Relaxed point defects in Nb5B6 (Cmmm)

Each is one defect in a periodic cell, named by the atoms that it adds and removes. Nearby atoms may have rearranged, and its site needn't be the most stable one. Unless it was free, the lattice is the bulk crystal's, which may come from another functional.

Cu in place of one Nb atom (B54CuNb44), relaxed in r2SCAN:
99
Lattice="9.4618 0 0 0 0 -9.9161 -4.7309 11.4011 0" pbc="T T T"
Nb 3.15 0.006 -9.914
Nb 6.312 0.006 -9.914
Nb 1.56 2.609 -9.908
Nb 4.731 2.602 -9.907
Nb 7.902 2.609 -9.908
B 4.731 5.183 -9.91
B 0 6.204 -9.904
Nb 4.731 11.388 -9.91
B 1.57 0.898 -8.263
B 4.731 0.906 -8.263
B 7.892 0.898 -8.263
B 0 1.8 -8.263
B 3.146 1.866 -8.263
B 6.316 1.866 -8.263
Nb 3.116 4.429 -8.263
Nb 6.346 4.429 -8.263
Cu 0 4.516 -8.263
Nb -1.561 6.949 -8.263
Nb 1.561 6.949 -8.263
Nb 4.731 6.954 -8.263
B -1.575 9.533 -8.263
B 1.575 9.533 -8.263
B 4.731 9.526 -8.263
B -3.152 10.49 -8.263
B 0 10.497 -8.263
B 3.152 10.49 -8.263
Nb 3.15 0.006 -6.613
Nb 6.312 0.006 -6.613
Nb 1.56 2.609 -6.619
Nb 4.731 2.602 -6.62
Nb 7.902 2.609 -6.619
B -1.569 5.191 -6.609
B 1.569 5.191 -6.609
B 4.731 5.183 -6.617
B 0 6.204 -6.623
B 3.151 6.211 -6.608
B 6.311 6.211 -6.608
Nb -3.148 8.79 -6.611
Nb 0 8.805 -6.604
Nb 3.148 8.79 -6.611
Nb 4.731 11.388 -6.617
B 1.576 0.911 -4.969
B 4.731 0.911 -4.962
B 7.886 0.911 -4.969
B 0 1.867 -4.953
B 3.149 1.868 -4.968
B 6.313 1.868 -4.968
Nb 3.153 4.437 -4.957
Nb 6.309 4.437 -4.957
Nb -1.569 6.967 -4.962
Nb 1.569 6.967 -4.962
Nb 4.731 6.971 -4.956
B -1.577 9.541 -4.959
B 1.577 9.541 -4.959
B 4.731 9.534 -4.964
B -3.152 10.497 -4.96
B 0 10.503 -4.961
B 3.152 10.497 -4.96
Nb 0 4.42 -4.935
Nb 3.156 0.007 -3.305
Nb 6.305 0.007 -3.305
Nb 1.58 2.601 -3.305
Nb 4.731 2.612 -3.305
Nb 7.882 2.601 -3.305
B -1.579 5.186 -3.305
B 1.579 5.186 -3.305
B 4.731 5.186 -3.305
B 0 6.215 -3.305
B 3.156 6.213 -3.305
B 6.306 6.213 -3.305
Nb -3.155 8.8 -3.305
Nb 0 8.803 -3.305
Nb 3.155 8.8 -3.305
Nb 4.731 11.398 -3.305
B 0 1.867 -1.657
Nb 0 4.42 -1.676
Nb 3.153 4.437 -1.654
Nb 6.309 4.437 -1.654
Nb 4.731 6.971 -1.655
B -1.577 9.541 -1.652
B 1.577 9.541 -1.652
B -3.152 10.497 -1.651
B 3.152 10.497 -1.651
B 1.576 0.911 -1.642
B 4.731 0.911 -1.648
B 7.886 0.911 -1.642
B 3.149 1.868 -1.643
B 6.313 1.868 -1.643
Nb -1.569 6.967 -1.649
Nb 1.569 6.967 -1.649
B 4.731 9.534 -1.647
B 0 10.503 -1.65
B -1.569 5.191 -0.002
B 1.569 5.191 -0.002
B 3.151 6.211 -0.003
B 6.311 6.211 -0.003
Nb -3.148 8.79 0
Nb 0 8.805 -0.007
Nb 3.148 8.79 0

Cu in place of one B atom (B53CuNb45), relaxed in r2SCAN:
99
Lattice="9.4618 0 0 0 0 -9.9161 -4.7309 11.4011 0" pbc="T T T"
B 1.584 0.899 -8.263
B 7.883 0.899 -8.263
B 4.734 1.046 -8.262
B 0.003 1.862 -8.263
B 3.152 1.892 -8.263
B 6.315 1.892 -8.263
Nb 0.003 4.431 -8.263
Nb 3.155 4.436 -8.263
Nb 6.311 4.436 -8.263
Nb -1.577 6.954 -8.262
Nb 1.582 6.954 -8.262
Nb 4.733 6.968 -8.263
B -1.668 9.446 -8.263
B 1.673 9.446 -8.263
B 4.733 9.542 -8.263
B -3.159 10.489 -8.262
Cu 0.002 10.521 -8.262
B 3.164 10.489 -8.262
Nb 0.003 0 -6.607
Nb 3.114 0.027 -6.553
Nb 6.353 0.027 -6.553
Nb 1.575 2.611 -6.607
Nb 4.733 2.627 -6.598
Nb 7.891 2.611 -6.607
B -1.575 5.18 -6.606
B 1.58 5.18 -6.606
B 4.733 5.192 -6.607
B 0.003 6.204 -6.61
B 3.157 6.218 -6.607
B 6.31 6.218 -6.607
Nb 0.003 8.734 -6.557
Nb -3.162 8.79 -6.6
Nb 3.168 8.79 -6.6
B 4.734 0.91 -4.958
B 0.002 1.866 -4.954
B 3.155 1.871 -4.95
Nb 0.003 4.432 -4.953
Nb 3.155 4.435 -4.954
Nb 6.312 4.435 -4.954
Nb -1.576 6.966 -4.954
Nb 1.581 6.966 -4.954
Nb 4.733 6.968 -4.951
B -1.576 9.541 -4.956
B 1.582 9.541 -4.956
B -3.156 10.5 -4.951
B 0.003 10.5 -4.966
B 3.161 10.5 -4.951
B 1.574 0.911 -4.949
B 7.893 0.911 -4.949
B 6.312 1.871 -4.95
B 4.733 9.545 -4.946
Nb 0.003 0.004 -3.304
Nb 3.158 0.003 -3.305
Nb 6.309 0.003 -3.304
Nb 1.575 2.61 -3.304
Nb 4.733 2.612 -3.304
Nb 7.892 2.61 -3.304
B -1.574 5.184 -3.304
B 1.579 5.184 -3.304
B 4.733 5.186 -3.304
B 0.003 6.214 -3.304
B 3.158 6.216 -3.304
B 6.309 6.215 -3.304
Nb -3.154 8.797 -3.305
Nb 0.002 8.801 -3.304
Nb 3.159 8.797 -3.304
B 1.574 0.911 -1.66
B 4.734 0.91 -1.651
B 7.893 0.911 -1.66
B 0.003 1.865 -1.655
B 3.155 1.871 -1.659
B 6.312 1.871 -1.659
Nb 0.003 4.432 -1.656
Nb 3.155 4.435 -1.655
Nb 6.311 4.435 -1.655
Nb -1.576 6.966 -1.655
Nb 1.581 6.966 -1.655
Nb 4.733 6.968 -1.658
B -1.576 9.541 -1.653
B 1.581 9.541 -1.653
B 4.733 9.545 -1.663
B -3.156 10.5 -1.658
B 3.161 10.5 -1.658
B 0.002 10.5 -1.643
Nb 3.114 0.026 -0.056
Nb 6.353 0.027 -0.056
Nb 0.002 8.735 -0.052
Nb 0.003 0 -0.002
Nb 1.575 2.611 -0.002
Nb 4.733 2.627 -0.011
Nb 7.891 2.611 -0.002
B -1.575 5.18 -0.003
B 1.58 5.18 -0.003
B 4.733 5.193 -0.002
B 0.003 6.204 0.001
B 3.157 6.218 -0.002
B 6.31 6.218 -0.002
Nb -3.162 8.79 -0.009
Nb 3.167 8.79 -0.009

Os in place of one Nb atom (B54Nb44Os), relaxed in r2SCAN:
99
Lattice="9.4618 0 0 0 0 -9.9161 -4.7309 11.4011 0" pbc="T T T"
Nb 1.567 2.611 -9.911
Nb 4.731 2.603 -9.912
Nb 7.895 2.611 -9.911
B -1.568 5.185 -9.9
B 1.568 5.185 -9.9
B 4.731 5.181 -9.902
B 0 6.222 -9.903
B 3.155 6.212 -9.913
B 6.307 6.212 -9.913
Nb 0 8.807 -9.914
Nb 4.731 11.394 -9.91
B 1.57 0.904 -8.263
B 4.731 0.906 -8.263
B 7.892 0.904 -8.263
B 0 1.841 -8.263
B 3.151 1.865 -8.263
B 6.311 1.865 -8.263
Nb 3.123 4.424 -8.263
Nb 6.339 4.424 -8.263
Os 0 4.498 -8.263
Nb -1.57 6.972 -8.263
Nb 1.57 6.972 -8.263
Nb 4.731 6.963 -8.263
B -1.579 9.539 -8.263
B 1.579 9.539 -8.263
B 4.731 9.533 -8.263
B -3.156 10.496 -8.263
B 0 10.505 -8.263
B 3.156 10.496 -8.263
Nb 3.148 0.008 -6.609
Nb 6.314 0.008 -6.609
Nb 1.567 2.611 -6.615
Nb 4.731 2.603 -6.615
Nb 7.895 2.611 -6.615
B -1.568 5.185 -6.627
B 1.568 5.185 -6.627
B 4.731 5.181 -6.624
B 0 6.222 -6.624
B 3.155 6.212 -6.614
B 6.307 6.212 -6.614
Nb -3.151 8.792 -6.611
Nb 0 8.807 -6.613
Nb 3.151 8.792 -6.611
Nb 4.731 11.394 -6.617
B 1.578 0.907 -4.966
B 4.731 0.905 -4.96
B 7.884 0.907 -4.966
B 0 1.861 -4.959
B 3.153 1.861 -4.957
B 6.309 1.861 -4.957
Nb 0 4.418 -4.971
Nb 3.148 4.431 -4.966
Nb 6.314 4.431 -4.966
Nb -1.567 6.962 -4.966
Nb 1.567 6.962 -4.966
Nb 4.731 6.969 -4.959
B -1.577 9.539 -4.958
B 1.577 9.539 -4.958
B 4.731 9.54 -4.962
B -3.152 10.496 -4.959
B 0 10.498 -4.956
B 3.152 10.496 -4.959
Nb 0 0.008 -3.305
Nb 1.575 2.606 -3.305
Nb 4.731 2.606 -3.305
Nb 7.886 2.606 -3.305
B -1.573 5.182 -3.305
B 1.573 5.182 -3.305
B 4.731 5.185 -3.305
B 0 6.203 -3.305
B 3.154 6.212 -3.305
B 6.308 6.212 -3.305
Nb -3.157 8.798 -3.305
Nb 0 8.792 -3.305
Nb 3.157 8.798 -3.305
Nb -1.575 11.4 -3.305
Nb 1.575 11.4 -3.305
B 4.731 0.905 -1.651
B 0 1.861 -1.652
B 3.153 1.861 -1.654
B 6.309 1.861 -1.654
Nb 4.731 6.969 -1.652
B -1.577 9.539 -1.653
B 1.577 9.539 -1.653
B -3.152 10.496 -1.652
B 0 10.498 -1.655
B 3.152 10.496 -1.652
B 1.578 0.907 -1.645
B 7.884 0.907 -1.645
Nb 0 4.418 -1.64
Nb 3.148 4.431 -1.645
Nb 6.314 4.431 -1.645
Nb -1.567 6.962 -1.644
Nb 1.567 6.962 -1.644
B 4.731 9.54 -1.649
Nb 3.148 0.008 -0.001
Nb 6.314 0.008 -0.001
Nb -3.151 8.792 0.001
Nb 3.151 8.792 0.001

Os in place of one B atom (B53Nb45Os), relaxed in r2SCAN:
99
Lattice="9.4618 0 0 0 0 -9.9161 -4.7309 11.4011 0" pbc="T T T"
B 1.726 0.843 -8.263
B 7.741 0.843 -8.262
B 4.733 0.907 -8.263
B 3.197 1.85 -8.263
B 6.27 1.85 -8.263
Os 0.002 1.975 -8.263
Nb 3.162 4.444 -8.263
Nb 6.305 4.444 -8.263
Nb 0.002 4.541 -8.263
Nb -1.579 6.985 -8.263
Nb 1.584 6.985 -8.263
Nb 4.733 6.979 -8.263
B -1.569 9.522 -8.263
B 1.574 9.522 -8.263
B 4.733 9.56 -8.263
B -3.121 10.48 -8.263
B 0.003 10.493 -8.263
B 3.126 10.481 -8.262
Nb 4.733 2.598 -6.598
B -1.578 5.199 -6.605
B 1.583 5.199 -6.605
B 4.733 5.195 -6.605
B 3.158 6.222 -6.605
B 6.309 6.222 -6.605
B 0.003 6.254 -6.589
Nb -3.151 8.793 -6.603
Nb 0.002 8.797 -6.603
Nb 3.156 8.793 -6.603
Nb -1.558 11.396 -6.597
Nb 1.563 11.396 -6.597
Nb 1.655 2.665 -6.505
Nb 7.812 2.665 -6.505
Nb 4.733 11.349 -6.531
B 1.582 0.899 -4.952
B 7.884 0.899 -4.952
Nb 0.003 4.443 -4.95
Nb 4.733 6.972 -4.951
B -1.575 9.53 -4.953
B 1.58 9.53 -4.953
B 4.733 0.89 -4.943
B 3.177 1.836 -4.924
B 6.29 1.836 -4.924
B 0.003 1.861 -4.936
Nb 3.164 4.439 -4.945
Nb 6.303 4.439 -4.945
Nb -1.578 6.975 -4.949
Nb 1.583 6.976 -4.949
B 4.733 9.521 -4.943
B -3.149 10.488 -4.946
B 0.002 10.481 -4.946
B 3.154 10.488 -4.946
Nb 0.003 -0.001 -3.304
Nb 1.583 2.601 -3.305
Nb 4.733 2.599 -3.304
Nb 7.883 2.601 -3.304
B -1.578 5.194 -3.304
B 1.583 5.194 -3.304
B 4.733 5.19 -3.304
B 0.002 6.226 -3.304
B 3.157 6.223 -3.304
B 6.31 6.223 -3.304
Nb -3.148 8.789 -3.304
Nb 0.003 8.793 -3.304
Nb 3.153 8.789 -3.304
Nb -1.567 11.388 -3.304
Nb 1.572 11.388 -3.304
B 1.582 0.899 -1.657
B 4.733 0.89 -1.666
B 7.884 0.899 -1.657
B 3.177 1.836 -1.685
B 6.29 1.836 -1.685
B 0.002 1.861 -1.673
Nb 0.003 4.443 -1.659
Nb 3.164 4.439 -1.664
Nb 6.303 4.439 -1.664
Nb -1.578 6.975 -1.66
Nb 1.583 6.976 -1.66
Nb 4.733 6.972 -1.658
B -1.575 9.53 -1.656
B 1.58 9.53 -1.656
B 4.733 9.521 -1.666
B -3.149 10.488 -1.663
B 0.002 10.481 -1.663
B 3.155 10.488 -1.663
Nb 1.655 2.665 -0.104
Nb 7.812 2.665 -0.104
Nb 4.733 11.349 -0.078
Nb 4.733 2.598 -0.011
B -1.578 5.199 -0.004
B 1.583 5.199 -0.004
B 4.733 5.195 -0.004
B 3.158 6.222 -0.004
B 6.309 6.222 -0.004
B 0.003 6.254 -0.02
Nb -3.151 8.793 -0.006
Nb 0.003 8.797 -0.006
Nb 3.156 8.793 -0.006
Nb -1.558 11.396 -0.012
Nb 1.563 11.396 -0.012

In in place of one Nb atom (B54InNb44), relaxed in r2SCAN:
99
Lattice="9.4618 0 0 0 0 -9.9161 -4.7309 11.4011 0" pbc="T T T"
Nb 3.153 0 -9.915
Nb 6.308 0 -9.915
Nb 4.731 2.602 -9.911
B 1.577 0.892 -8.263
B 4.731 0.904 -8.263
B 7.885 0.892 -8.263
B 0 1.751 -8.263
B 3.151 1.86 -8.263
B 6.311 1.86 -8.263
In 0 4.359 -8.263
Nb 3.128 4.435 -8.263
Nb 6.334 4.435 -8.263
Nb -1.568 6.961 -8.263
Nb 1.568 6.961 -8.263
Nb 4.731 6.962 -8.263
B -1.572 9.533 -8.263
B 1.572 9.533 -8.263
B 4.731 9.528 -8.263
B -3.15 10.488 -8.263
B 0 10.495 -8.263
B 3.15 10.488 -8.263
Nb 3.153 0 -6.612
Nb 6.308 0 -6.612
Nb 1.582 2.584 -6.597
Nb 4.731 2.602 -6.616
Nb 7.88 2.584 -6.597
B -1.607 5.226 -6.557
B 1.607 5.226 -6.557
B 4.731 5.187 -6.611
B 3.159 6.219 -6.604
B 6.302 6.219 -6.604
B 0 6.267 -6.577
Nb -3.15 8.793 -6.611
Nb 0 8.805 -6.602
Nb 3.15 8.793 -6.611
Nb 4.731 11.386 -6.611
B 1.577 0.902 -4.959
B 4.731 0.909 -4.96
B 7.885 0.902 -4.959
B 3.153 1.866 -4.964
B 6.309 1.866 -4.964
Nb 3.158 4.434 -4.953
Nb 6.304 4.434 -4.953
Nb 4.731 6.973 -4.952
B -1.577 9.543 -4.958
B 1.577 9.543 -4.958
B 4.731 9.532 -4.963
B -3.152 10.497 -4.956
B 0 10.504 -4.96
B 3.152 10.497 -4.956
B 0 1.861 -4.946
Nb 0 4.426 -4.93
Nb -1.578 6.98 -4.949
Nb 1.578 6.98 -4.949
Nb 3.156 0.007 -3.305
Nb 6.306 0.007 -3.305
Nb 1.58 2.598 -3.305
Nb 4.731 2.608 -3.305
Nb 7.881 2.598 -3.305
B -1.58 5.188 -3.305
B 1.58 5.188 -3.305
B 4.731 5.188 -3.305
B 0 6.223 -3.305
B 3.159 6.212 -3.305
B 6.303 6.212 -3.305
Nb -3.155 8.801 -3.305
Nb 0 8.808 -3.305
Nb 3.155 8.801 -3.305
Nb 4.731 11.391 -3.305
B 1.577 0.902 -1.652
B 4.731 0.909 -1.651
B 7.885 0.902 -1.652
B 0 1.861 -1.665
Nb 0 4.426 -1.681
Nb 3.158 4.434 -1.658
Nb 6.304 4.434 -1.658
Nb -1.578 6.98 -1.662
Nb 1.578 6.98 -1.662
Nb 4.731 6.973 -1.659
B -1.577 9.543 -1.653
B 1.577 9.543 -1.653
B -3.152 10.497 -1.654
B 0 10.504 -1.65
B 3.152 10.497 -1.654
B 3.153 1.866 -1.646
B 6.309 1.866 -1.646
B 4.731 9.532 -1.648
B -1.607 5.226 -0.053
B 1.607 5.226 -0.053
Nb 1.582 2.584 -0.014
Nb 7.88 2.584 -0.014
B 4.731 5.187 0.001
B 3.159 6.219 -0.007
B 6.302 6.219 -0.007
B 0 6.267 -0.034
Nb -3.15 8.793 0
Nb 0 8.805 -0.009
Nb 3.15 8.793 0
Nb 4.731 11.386 0.001

In in place of one B atom (B53InNb45), relaxed in r2SCAN:
99
Lattice="9.4618 0 0 0 0 -9.9161 -4.7309 11.4011 0" pbc="T T T"
B 1.576 0.899 -8.26
B 4.731 0.911 -8.256
B 7.886 0.899 -8.26
B 0 1.849 -8.264
B 3.153 1.865 -8.26
B 6.309 1.865 -8.26
Nb 4.731 6.963 -8.256
B 4.731 9.543 -8.265
B -1.586 9.559 -8.253
B 1.586 9.559 -8.253
B -3.157 10.505 -8.261
B 3.157 10.505 -8.261
Nb 0 4.355 -8.173
Nb 3.173 4.415 -8.238
Nb 6.289 4.415 -8.238
B 0 10.526 -8.24
Nb -1.684 7.027 -8.113
Nb 1.684 7.027 -8.113
Nb 0 0.005 -6.61
Nb 3.152 0.005 -6.605
Nb 6.31 0.005 -6.605
Nb 1.578 2.594 -6.604
Nb 4.731 2.593 -6.605
Nb 7.884 2.594 -6.604
B -1.589 5.18 -6.593
B 1.589 5.18 -6.593
B 4.731 5.186 -6.587
B 0 6.215 -6.602
B 3.183 6.192 -6.574
B 6.279 6.192 -6.574
Nb -3.163 8.81 -6.602
Nb 0 8.813 -6.603
Nb 3.163 8.81 -6.602
B 1.576 0.9 -4.958
B 4.731 0.899 -4.958
B 7.885 0.9 -4.958
B 0 1.857 -4.958
B 3.156 1.86 -4.958
B 6.306 1.86 -4.958
Nb 0 4.436 -4.958
Nb 3.159 4.413 -4.958
Nb 6.303 4.413 -4.958
Nb -1.582 6.969 -4.958
Nb 1.582 6.969 -4.958
Nb 4.731 6.981 -4.958
B 4.731 9.548 -4.958
B -1.581 9.55 -4.958
B 1.581 9.55 -4.958
B -3.154 10.51 -4.958
B 0 10.507 -4.958
B 3.154 10.51 -4.958
Nb 0 0.005 -3.306
Nb 3.152 0.005 -3.311
Nb 6.31 0.005 -3.311
Nb 1.578 2.594 -3.312
Nb 4.731 2.593 -3.311
Nb 7.884 2.594 -3.312
B -1.589 5.18 -3.323
B 1.589 5.18 -3.323
B 4.731 5.186 -3.329
B 0 6.215 -3.314
B 3.183 6.192 -3.343
B 6.279 6.192 -3.343
Nb -3.163 8.81 -3.315
Nb 0 8.813 -3.313
Nb 3.163 8.81 -3.315
Nb -1.684 7.027 -1.804
Nb 1.684 7.027 -1.804
B 1.576 0.899 -1.657
B 4.731 0.911 -1.66
B 7.886 0.899 -1.657
B 0 1.849 -1.652
B 3.153 1.865 -1.656
B 6.309 1.865 -1.656
Nb 0 4.355 -1.743
Nb 3.173 4.415 -1.678
Nb 6.289 4.415 -1.678
Nb 4.731 6.963 -1.66
B 4.731 9.543 -1.651
B -1.586 9.559 -1.663
B 1.586 9.559 -1.663
B -3.157 10.505 -1.655
B 0 10.526 -1.676
B 3.157 10.505 -1.655
Nb 3.146 0.017 0
Nb 6.316 0.017 0
Nb 1.578 2.585 0
Nb 4.731 2.599 0
Nb 7.884 2.585 0
B -1.751 5.014 0
B 1.751 5.014 0
B 4.731 5.189 0
B 3.166 6.193 0
B 6.296 6.193 0
In 0 6.339 0
Nb -3.15 8.802 0
Nb 3.15 8.802 0
Nb 0 8.956 0
Nb 4.731 11.396 0

Pd in place of one Nb atom (B54Nb44Pd), relaxed in r2SCAN:
99
Lattice="9.4618 0 0 0 0 -9.9161 -4.7309 11.4011 0" pbc="T T T"
Nb 3.151 0.008 -9.914
Nb 6.315 0.008 -9.914
Nb 1.566 2.601 -9.913
Nb 4.733 2.603 -9.907
Nb 7.901 2.601 -9.913
B 4.733 5.183 -9.905
Nb 4.733 11.384 -9.909
B 1.573 0.894 -8.263
B 4.733 0.908 -8.263
B 7.894 0.894 -8.263
B 0.003 1.783 -8.263
B 3.15 1.866 -8.263
B 6.317 1.866 -8.263
Nb 3.118 4.427 -8.262
Nb 6.348 4.427 -8.263
Pd 0.003 4.497 -8.262
Nb -1.566 6.966 -8.263
Nb 1.572 6.966 -8.263
Nb 4.734 6.955 -8.263
B -1.574 9.536 -8.263
B 1.579 9.536 -8.263
B 4.734 9.526 -8.263
B -3.15 10.489 -8.263
B 0.003 10.501 -8.263
B 3.155 10.489 -8.263
Nb 3.151 0.008 -6.611
Nb 6.315 0.008 -6.611
Nb 1.566 2.601 -6.612
Nb 4.733 2.603 -6.619
Nb 7.901 2.601 -6.612
B -1.581 5.208 -6.597
B 1.586 5.208 -6.597
B 4.733 5.183 -6.621
B 0.003 6.245 -6.603
B 3.158 6.214 -6.607
B 6.31 6.214 -6.607
Nb -3.145 8.791 -6.609
Nb 0.003 8.812 -6.603
Nb 3.15 8.791 -6.609
Nb 4.733 11.384 -6.617
B 1.58 0.91 -4.967
B 4.733 0.91 -4.961
B 7.887 0.91 -4.967
B 0.002 1.864 -4.952
B 3.155 1.865 -4.961
B 6.312 1.865 -4.961
Nb 3.155 4.437 -4.955
Nb 6.312 4.437 -4.955
Nb -1.564 6.968 -4.959
Nb 1.569 6.968 -4.959
Nb 4.734 6.973 -4.955
B -1.574 9.542 -4.958
B 1.579 9.542 -4.958
B 4.733 9.536 -4.962
B -3.148 10.497 -4.958
B 0.003 10.503 -4.958
B 3.153 10.497 -4.958
Nb 0.003 4.418 -4.932
Nb 0.002 0.002 -3.304
Nb 3.16 0.004 -3.304
Nb 6.307 0.004 -3.304
Nb 1.582 2.602 -3.304
Nb 4.733 2.614 -3.305
Nb 7.885 2.602 -3.304
B -1.576 5.186 -3.304
B 1.581 5.186 -3.304
B 4.733 5.187 -3.305
B 0.003 6.212 -3.304
B 3.16 6.212 -3.304
B 6.307 6.212 -3.304
Nb -3.155 8.804 -3.304
Nb 0.003 8.803 -3.305
Nb 3.16 8.804 -3.304
B 0.002 1.864 -1.656
Nb 0.003 4.418 -1.676
Nb 3.155 4.437 -1.654
Nb 6.312 4.437 -1.654
Nb -1.564 6.968 -1.65
Nb 1.569 6.968 -1.65
Nb 4.734 6.973 -1.654
B -1.574 9.542 -1.651
B 1.579 9.542 -1.651
B -3.148 10.497 -1.65
B 0.003 10.503 -1.651
B 3.153 10.497 -1.65
B 1.58 0.91 -1.642
B 4.733 0.91 -1.648
B 7.887 0.91 -1.642
B 3.155 1.865 -1.647
B 6.312 1.865 -1.647
B 4.733 9.536 -1.647
B -1.581 5.208 -0.012
B 1.586 5.208 -0.012
B 0.003 6.245 -0.006
B 3.157 6.214 -0.002
B 6.31 6.214 -0.002
Nb -3.145 8.791 0
Nb 0.003 8.812 -0.006
Nb 3.15 8.791 0

Pd in place of one B atom (B53Nb45Pd), relaxed in r2SCAN:
99
Lattice="9.4618 0 0 0 0 -9.9161 -4.7309 11.4011 0" pbc="T T T"
B 1.741 0.839 -8.263
B 7.721 0.839 -8.263
B 4.731 0.907 -8.263
Pd 0 1.904 -8.263
B 3.18 1.86 -8.263
B 6.282 1.86 -8.263
Nb 3.158 4.437 -8.263
Nb 6.304 4.437 -8.263
Nb 0 4.541 -8.263
Nb -1.583 6.98 -8.263
Nb 1.583 6.98 -8.263
Nb 4.731 6.98 -8.263
B -1.572 9.521 -8.263
B 1.572 9.521 -8.263
B 4.731 9.561 -8.263
B -3.13 10.491 -8.263
B 0 10.492 -8.263
B 3.13 10.491 -8.263
Nb 4.731 2.597 -6.6
B -1.583 5.198 -6.607
B 1.583 5.198 -6.607
B 4.731 5.195 -6.608
B 0 6.242 -6.598
B 3.155 6.221 -6.607
B 6.307 6.221 -6.607
Nb -3.152 8.792 -6.605
Nb 0 8.792 -6.605
Nb 3.152 8.792 -6.605
Nb -1.563 11.391 -6.598
Nb 1.563 11.391 -6.598
Nb 1.668 2.663 -6.511
Nb 7.794 2.663 -6.511
Nb 4.731 11.334 -6.518
B 1.579 0.898 -4.952
B 7.883 0.898 -4.952
B 0 1.864 -4.963
Nb 0 4.44 -4.959
Nb -1.58 6.973 -4.953
Nb 1.58 6.973 -4.953
Nb 4.731 6.973 -4.954
B -1.576 9.531 -4.954
B 1.576 9.531 -4.954
B 0 10.484 -4.95
B 4.731 0.894 -4.946
B 3.169 1.843 -4.933
B 6.292 1.843 -4.933
Nb 3.161 4.44 -4.947
Nb 6.301 4.44 -4.947
B 4.731 9.519 -4.941
B -3.152 10.488 -4.948
B 3.152 10.488 -4.948
Nb 0 0.001 -3.305
Nb 1.58 2.599 -3.305
Nb 4.731 2.604 -3.305
Nb 7.882 2.599 -3.305
B -1.578 5.191 -3.305
B 1.578 5.191 -3.305
B 4.731 5.195 -3.305
B 0 6.223 -3.305
B 3.153 6.224 -3.305
B 6.309 6.224 -3.305
Nb -3.149 8.788 -3.305
Nb 0 8.791 -3.305
Nb 3.149 8.788 -3.305
Nb -1.57 11.39 -3.305
Nb 1.57 11.39 -3.305
B 1.579 0.898 -1.659
B 4.731 0.894 -1.665
B 7.883 0.898 -1.659
B 3.169 1.843 -1.678
B 6.292 1.843 -1.678
Nb 0 4.44 -1.652
Nb 3.161 4.44 -1.664
Nb 6.301 4.44 -1.664
Nb -1.58 6.973 -1.658
Nb 1.58 6.973 -1.658
Nb 4.731 6.973 -1.657
B -1.576 9.531 -1.657
B 1.576 9.531 -1.657
B 4.731 9.519 -1.67
B -3.152 10.488 -1.662
B 0 10.484 -1.661
B 3.152 10.488 -1.662
B 0 1.864 -1.648
Nb 1.668 2.663 -0.099
Nb 7.794 2.663 -0.099
Nb 4.731 11.334 -0.093
Nb 4.731 2.597 -0.011
B -1.583 5.198 -0.004
B 1.583 5.198 -0.004
B 4.731 5.195 -0.002
B 0 6.242 -0.013
B 3.155 6.221 -0.003
B 6.307 6.221 -0.003
Nb -3.152 8.792 -0.006
Nb 0 8.792 -0.006
Nb 3.152 8.792 -0.006
Nb -1.563 11.391 -0.013
Nb 1.563 11.391 -0.013

Sr in place of one Nb atom (B54Nb44Sr), relaxed in r2SCAN:
99
Lattice="9.4618 0 0 0 0 -9.9161 -4.7309 11.4011 0" pbc="T T T"
Nb 0 4.435 -8.257
Nb 3.154 4.432 -8.264
Nb 6.308 4.432 -8.264
Nb -1.577 6.969 -8.264
Nb 1.577 6.969 -8.264
Nb 4.731 6.966 -8.257
B 1.617 0.918 -8.201
B 4.731 0.907 -8.249
B 7.845 0.918 -8.201
B 0 1.916 -8.203
B 3.159 1.867 -8.25
B 6.303 1.867 -8.25
B -1.572 9.534 -8.25
B 1.572 9.534 -8.25
B 4.731 9.485 -8.203
B -3.114 10.484 -8.201
B 0 10.494 -8.249
B 3.114 10.484 -8.201
Nb 0 0 -6.571
Nb 3.166 0 -6.588
Nb 6.296 0 -6.588
Nb 1.588 2.624 -6.591
Nb 4.731 2.61 -6.603
Nb 7.874 2.624 -6.591
B -1.578 5.189 -6.611
B 1.578 5.189 -6.611
B 4.731 5.182 -6.612
B 0 6.219 -6.612
B 3.153 6.212 -6.611
B 6.309 6.212 -6.611
Nb -3.143 8.777 -6.591
Nb 0 8.791 -6.603
Nb 3.143 8.777 -6.591
B 1.58 0.907 -4.958
B 4.731 0.907 -4.958
B 7.882 0.907 -4.958
B 0 1.871 -4.958
B 3.159 1.863 -4.958
B 6.303 1.863 -4.958
Nb 0 4.445 -4.958
Nb 3.154 4.433 -4.958
Nb 6.308 4.433 -4.958
Nb -1.577 6.968 -4.958
Nb 1.577 6.968 -4.958
Nb 4.731 6.956 -4.958
B -1.572 9.538 -4.958
B 1.572 9.538 -4.958
B 4.731 9.53 -4.958
B -3.151 10.494 -4.958
B 0 10.494 -4.958
B 3.151 10.494 -4.958
Nb 0 0 -3.345
Nb 3.166 0 -3.329
Nb 6.296 0 -3.329
Nb 1.588 2.624 -3.325
Nb 4.731 2.61 -3.313
Nb 7.874 2.624 -3.325
B -1.578 5.189 -3.305
B 1.578 5.189 -3.305
B 4.731 5.182 -3.304
B 0 6.219 -3.304
B 3.153 6.212 -3.305
B 6.309 6.212 -3.305
Nb -3.143 8.777 -3.325
Nb 0 8.791 -3.313
Nb 3.143 8.777 -3.325
B 1.617 0.918 -1.716
B 4.731 0.907 -1.668
B 7.845 0.918 -1.716
B 0 1.916 -1.713
B 3.159 1.867 -1.666
B 6.303 1.867 -1.666
Nb 0 4.435 -1.659
Nb 3.154 4.432 -1.653
Nb 6.308 4.432 -1.653
Nb -1.577 6.969 -1.653
Nb 1.577 6.969 -1.653
Nb 4.731 6.966 -1.659
B -1.572 9.534 -1.666
B 1.572 9.534 -1.666
B 4.731 9.485 -1.713
B -3.114 10.484 -1.716
B 0 10.494 -1.668
B 3.114 10.484 -1.716
Sr 0 0 0
Nb 3.177 0 0
Nb 6.285 0 0
Nb 1.591 2.619 0
Nb 4.731 2.601 0
Nb 7.871 2.619 0
B -1.574 5.189 0
B 1.574 5.189 0
B 4.731 5.183 0
B 0 6.218 0
B 3.157 6.212 0
B 6.305 6.212 0
Nb -3.14 8.782 0
Nb 0 8.8 0
Nb 3.14 8.782 0
